Relaxed surfaces of RuZn2Cl6 (C2/m)

Miller indices refer to the conventional cell with roughly a = 6.1 Å, b = 10.6 Å, c = 6.1 Å, beta = 109.7°. A slab's termination, or an adsorbate's site, needn't be the most stable one. Unless it was free, the lattice is the bulk crystal's, which may come from another functional.

A (001) slab (18 Cl, 3 Ru and 6 Zn atoms), relaxed in r2SCAN+rVV10:
27
Lattice="6.1364 0 0 3.0647 5.3163 0 0 0 28.4326" pbc="T T F"
Cl 6.108 0.049 7.191
Cl 3.125 1.769 7.192
Cl 6.108 3.493 7.192
Ru 5.113 1.771 8.518
Zn 2.044 3.543 8.519
Zn 5.111 5.315 8.519
Cl 4.119 0.048 9.842
Cl 7.102 1.771 9.842
Cl 4.118 3.494 9.837
Cl 5.093 1.806 12.897
Cl 2.109 3.527 12.892
Cl 5.093 5.251 12.892
Zn 1.029 1.756 14.216
Ru 4.097 3.529 14.216
Zn 7.166 5.302 14.216
Cl 3.102 1.807 15.54
Cl 6.086 3.531 15.54
Cl 3.102 5.252 15.536
Cl 1.011 1.693 18.591
Cl 4.077 3.563 18.596
Cl 7.229 5.286 18.591
Zn 3.084 1.743 19.914
Zn 6.151 3.515 19.914
Ru 3.082 5.287 19.915
Cl 5.158 1.693 21.241
Cl 2.087 3.564 21.241
Cl 5.07 5.288 21.241
